Relaxed surfaces of CaCdHf2O6 (R-3)

Miller indices refer to the conventional cell with roughly a = 5.5 Å, c = 30.2 Å. A slab's termination, or an adsorbate's site, needn't be the most stable one. Unless it was free, the lattice is the bulk crystal's, which may come from another functional.

A (11-20) slab (6 Ca, 6 Cd, 12 Hf and 36 O atoms), relaxed in r2SCAN with the first 20 atoms held:
60
Lattice="9.5799 0 0 3.1933 10.0459 0 0 0 22.8451" pbc="T T F"
O 9.716 3.669 10.309
O 6.577 8.685 10.275
O 2.903 8.685 10.449
O 6.153 3.669 10.478
O 3.291 3.669 10.715
O 9.68 8.685 10.778
Ca 7.983 0.455 11.423
Hf 4.79 2.281 11.423
Hf 1.597 2.769 11.423
Cd 7.983 4.583 11.423
Cd 4.79 5.463 11.423
Hf 11.177 7.277 11.423
Hf 7.983 7.765 11.423
Ca 4.79 9.591 11.423
O 3.093 1.361 12.067
O 9.482 6.377 12.131
O 9.87 1.361 12.396
O 6.621 6.377 12.367
O 3.057 6.377 12.536
O 6.196 1.361 12.57
O 4.67 2.843 7.732
O 7.623 8.903 7.724
O 1.272 3.929 7.776
O 11.082 7.789 7.78
O 7.961 3.764 8.032
O 4.798 8.742 8.099
Ca 3.365 0.814 8.434
Cd 9.83 5.84 8.49
Hf 9.574 2.669 8.642
Cd 3.296 4.362 8.559
Hf 6.449 7.637 8.618
Ca 9.671 9.366 8.565
Hf 6.376 2.759 8.712
Hf 3.213 7.69 8.742
O 7.874 1.299 8.975
O 4.725 6.246 9.047
O 7.943 6.509 9.609
O 1.417 1.48 9.661
O 5.228 1.221 9.776
O 2.073 6.185 9.826
O 10.7 3.861 13.019
O 7.545 8.825 13.069
O 4.83 3.537 13.236
O 11.356 8.566 13.184
O 8.049 3.8 13.798
O 4.899 8.747 13.87
Hf 9.56 2.356 14.103
Hf 6.397 7.287 14.133
Hf 6.324 2.409 14.227
Hf 3.199 7.377 14.203
Ca 3.102 0.68 14.28
Cd 9.477 5.684 14.287
Cd 2.943 4.206 14.355
Ca 9.408 9.232 14.411
O 7.976 1.304 14.746
O 4.813 6.282 14.813
O 5.15 1.143 15.121
O 1.691 2.257 15.065
O 11.501 6.117 15.069
O 8.103 7.203 15.114

A (11-20) slab with F added as an adsorbate (6 Ca, 6 Cd, 1 F, 12 Hf and 36 O atoms, net moment 1 μB), relaxed in r2SCAN with the first 34 atoms held:
61
Lattice="9.5799 0 0 3.1933 10.0459 0 0 0 22.8451" pbc="T T F"
O 4.67 2.843 6.482
O 1.272 3.929 6.526
O 11.082 7.789 6.53
O 7.623 8.903 6.474
O 7.961 3.764 6.782
O 4.798 8.742 6.849
Ca 3.365 0.814 7.184
Cd 9.83 5.84 7.24
Cd 3.296 4.362 7.309
Ca 9.671 9.366 7.315
Hf 9.574 2.669 7.392
Hf 6.449 7.637 7.368
Hf 6.376 2.759 7.462
Hf 3.213 7.69 7.492
O 7.874 1.299 7.725
O 4.725 6.246 7.797
O 1.417 1.48 8.411
O 7.943 6.509 8.359
O 5.228 1.221 8.526
O 2.073 6.185 8.576
O 6.577 8.685 9.025
O 9.716 3.669 9.059
O 6.153 3.669 9.228
O 2.903 8.685 9.199
O 3.291 3.669 9.465
O 9.68 8.685 9.528
Ca 7.983 0.455 10.173
Hf 4.79 2.281 10.173
Hf 1.597 2.769 10.173
Cd 7.983 4.583 10.173
Cd 4.79 5.463 10.173
Hf 11.177 7.277 10.173
Hf 7.983 7.765 10.173
Ca 4.79 9.591 10.173
O 3.091 1.356 10.842
O 9.405 6.354 10.789
O 9.876 1.352 11.122
O 6.59 6.37 11.06
O 6.36 1.515 11.228
O 3.207 6.505 11.211
O 10.684 3.846 11.761
O 11.327 8.561 11.858
O 4.842 3.55 11.985
O 7.709 8.711 12
O 4.955 8.726 12.494
O 8.091 3.848 12.635
Hf 9.626 2.334 12.848
Hf 6.271 7.25 12.821
Hf 6.388 2.487 12.934
Cd 9.515 5.65 12.913
Ca 3.233 0.637 13.058
Cd 2.99 4.17 13.054
Hf 3.113 7.449 13.052
O 8.011 1.325 13.469
Ca 9.913 9.403 13.501
O 1.921 5.96 13.669
O 4.775 6.342 13.672
O 1.758 2.178 13.772
O 8.116 7.313 13.764
O 5.265 1.201 13.854
F 11.844 8.618 14.495

A (11-20) slab with F added as an adsorbate (6 Ca, 6 Cd, 1 F, 12 Hf and 36 O atoms, net moment 1 μB), relaxed in r2SCAN with the first 34 atoms held:
61
Lattice="9.5799 0 0 3.1933 10.0459 0 0 0 22.8451" pbc="T T F"
O 4.67 2.843 6.482
O 1.272 3.929 6.526
O 11.082 7.789 6.53
O 7.623 8.903 6.474
O 7.961 3.764 6.782
O 4.798 8.742 6.849
Ca 3.365 0.814 7.184
Cd 9.83 5.84 7.24
Cd 3.296 4.362 7.309
Ca 9.671 9.366 7.315
Hf 9.574 2.669 7.392
Hf 6.449 7.637 7.368
Hf 6.376 2.759 7.462
Hf 3.213 7.69 7.492
O 7.874 1.299 7.725
O 4.725 6.246 7.797
O 1.417 1.48 8.411
O 7.943 6.509 8.359
O 5.228 1.221 8.526
O 2.073 6.185 8.576
O 6.577 8.685 9.025
O 9.716 3.669 9.059
O 6.153 3.669 9.228
O 2.903 8.685 9.199
O 3.291 3.669 9.465
O 9.68 8.685 9.528
Ca 7.983 0.455 10.173
Hf 4.79 2.281 10.173
Hf 1.597 2.769 10.173
Cd 7.983 4.583 10.173
Cd 4.79 5.463 10.173
Hf 11.177 7.277 10.173
Hf 7.983 7.765 10.173
Ca 4.79 9.591 10.173
O 3.026 1.352 10.772
O 9.466 6.375 10.859
O 9.817 1.379 11.129
O 6.629 6.356 11.069
O 3.244 6.545 11.174
O 6.319 1.473 11.266
O 7.506 8.816 11.809
O 4.822 3.531 11.893
O 11.344 8.595 11.922
O 1.362 3.728 11.989
O 8.137 3.84 12.423
O 4.918 8.789 12.642
Hf 9.422 2.354 12.818
Hf 6.427 7.264 12.85
Ca 3.079 0.661 12.933
Hf 3.232 7.484 12.891
Cd 9.574 5.655 13.035
Hf 6.2 2.437 13.113
Ca 9.383 9.17 13.14
Cd 3.386 4.429 13.327
O 4.806 6.321 13.525
O 7.928 1.397 13.645
O 5.089 0.965 13.722
O 1.642 2.354 13.805
O 1.994 6.18 13.765
O 8.133 7.144 13.804
F 5.39 3.66 14.501

A (11-20) slab with F added as an adsorbate (6 Ca, 6 Cd, 1 F, 12 Hf and 36 O atoms, net moment 1 μB), relaxed in r2SCAN with the first 34 atoms held:
61
Lattice="9.5799 0 0 3.1933 10.0459 0 0 0 22.8451" pbc="T T F"
O 4.67 2.843 6.482
O 1.272 3.929 6.526
O 11.082 7.789 6.53
O 7.623 8.903 6.474
O 7.961 3.764 6.782
O 4.798 8.742 6.849
Ca 3.365 0.814 7.184
Cd 9.83 5.84 7.24
Cd 3.296 4.362 7.309
Ca 9.671 9.366 7.315
Hf 9.574 2.669 7.392
Hf 6.449 7.637 7.368
Hf 6.376 2.759 7.462
Hf 3.213 7.69 7.492
O 7.874 1.299 7.725
O 4.725 6.246 7.797
O 1.417 1.48 8.411
O 7.943 6.509 8.359
O 5.228 1.221 8.526
O 2.073 6.185 8.576
O 6.577 8.685 9.025
O 9.716 3.669 9.059
O 6.153 3.669 9.228
O 2.903 8.685 9.199
O 3.291 3.669 9.465
O 9.68 8.685 9.528
Ca 7.983 0.455 10.173
Hf 4.79 2.281 10.173
Hf 1.597 2.769 10.173
Cd 7.983 4.583 10.173
Cd 4.79 5.463 10.173
Hf 11.177 7.277 10.173
Hf 7.983 7.765 10.173
Ca 4.79 9.591 10.173
O 3.067 1.343 10.744
O 9.462 6.409 10.918
O 6.619 6.364 11.058
O 9.886 1.406 11.157
O 3.224 6.495 11.185
O 6.227 1.272 11.252
O 7.548 8.796 11.837
O 1.271 3.88 11.883
O 11.386 8.581 11.911
O 4.861 3.451 11.996
O 7.954 3.593 12.171
O 4.968 8.749 12.711
Ca 3.216 0.616 12.894
Hf 6.349 2.301 12.91
Hf 9.481 2.48 12.918
Hf 6.429 7.234 12.863
Hf 3.263 7.477 12.891
Cd 3.171 4.416 13.143
Cd 9.588 5.718 13.179
Ca 9.428 9.116 13.194
O 8.033 1.285 13.535
O 1.965 2.435 13.527
O 4.821 6.203 13.474
O 5.199 1.005 13.826
O 2.024 6.272 13.831
O 8.103 7.161 13.871
F 9.383 3.865 14.44

A (11-20) slab (6 Ca, 6 Cd, 12 Hf and 36 O atoms), relaxed in r2SCAN with the first 34 atoms held:
60
Lattice="9.5799 0 0 3.1933 10.0459 0 0 0 22.8451" pbc="T T F"
O 4.67 2.843 6.482
O 1.272 3.929 6.526
O 11.082 7.789 6.53
O 7.623 8.903 6.474
O 7.961 3.764 6.782
O 4.798 8.742 6.849
Ca 3.365 0.814 7.184
Cd 9.83 5.84 7.24
Cd 3.296 4.362 7.309
Ca 9.671 9.366 7.315
Hf 9.574 2.669 7.392
Hf 6.449 7.637 7.368
Hf 6.376 2.759 7.462
Hf 3.213 7.69 7.492
O 7.874 1.299 7.725
O 4.725 6.246 7.797
O 1.417 1.48 8.411
O 7.943 6.509 8.359
O 5.228 1.221 8.526
O 2.073 6.185 8.576
O 6.577 8.685 9.025
O 9.716 3.669 9.059
O 6.153 3.669 9.228
O 2.903 8.685 9.199
O 3.291 3.669 9.465
O 9.68 8.685 9.528
Ca 7.983 0.455 10.173
Hf 4.79 2.281 10.173
Hf 1.597 2.769 10.173
Cd 7.983 4.583 10.173
Cd 4.79 5.463 10.173
Hf 11.177 7.277 10.173
Hf 7.983 7.765 10.173
Ca 4.79 9.591 10.173
O 3.065 1.368 10.815
O 9.443 6.379 10.831
O 9.872 1.335 11.119
O 6.637 6.331 11.062
O 6.327 1.424 11.231
O 3.223 6.458 11.166
O 10.699 3.842 11.786
O 7.56 8.799 11.84
O 4.827 3.461 12.02
O 11.354 8.488 11.964
O 8.069 3.751 12.593
O 4.938 8.698 12.64
Hf 9.582 2.299 12.851
Hf 6.438 7.223 12.861
Hf 3.264 7.326 12.912
Ca 3.139 0.625 13.013
Hf 6.373 2.363 12.953
Cd 9.522 5.625 12.992
Cd 2.969 4.11 13.138
Ca 9.439 9.149 13.199
O 8.01 1.232 13.485
O 4.863 6.217 13.542
O 1.987 6.033 13.745
O 5.2 1.065 13.818
O 1.717 2.193 13.808
O 8.143 7.127 13.843
